Crystal record: RbCd2AsSe (I-4m2)

The formula and the starting structure were drawn at random, so another structure may well be more stable.

How was it computed?
Structure relaxed by PBE in the program VASP. Also run on that structure: mBJ (VASP). Relaxed separately: the machine-learned potential PET-OMAD-S.

Computing times, on virtual CPUs of a shared server
Method | k-points | One run
PBE (VASP) | 5×5×5 | 53 s on 1 CPU
mBJ (VASP) | 5×5×5 | 1.7 min on 1 CPU
PBE0 (VASP) | 3×3×3 | 3 min on 1 CPU
PET-OMAD-S | n/a | under 1 s on 1 CPU
One run is the wall time to compute the 5-atom cell from scratch, at fixed geometry with those k-points, plus any analysis of its bands, orbitals and charges, which differs between methods.

A machine-learned potential finds that this structure, once disturbed, distorts and gains at least 42 meV per atom.

Where are the atoms?
The crystal is tetragonal (I-4m2). Its primitive cell in extended XYZ format, in Å:
5
Lattice="0 -4.7761 0 -4.7761 0 0 2.388 -2.388 -7.6956" pbc="T T T"
As -2.388 -2.388 0
Se 0 -2.388 -3.848
Rb -2.388 -4.776 -3.848
Cd 0 -2.388 -1.214
Cd 0 -2.388 -6.481

Rb has 4 Se at 3.38 Å; Cd has 2 As at 2.68 and 1 Se at 2.63 Å.

What does the calculation predict?
Band gap (eV): PBE gives 0.00, mBJ gives 0.50
Formation energy (eV/atom): PBE gives −0.461, PET-OMAD-S gives −0.403
Volume per atom (Å³): PBE gives 35.11, PET-OMAD-S gives 33.07
Harmonic-mean electron mass (m_e): mBJ gives 0.107
Harmonic-mean hole mass (m_e): mBJ gives 0.17
Highest TO phonon at Γ (cm⁻¹): PBE gives 185, PET-OMAD-S gives 200

It has no band gap in PBE.

What is known of its stability?
At 0 K, PBE finds a vibration that is very soft or unstable.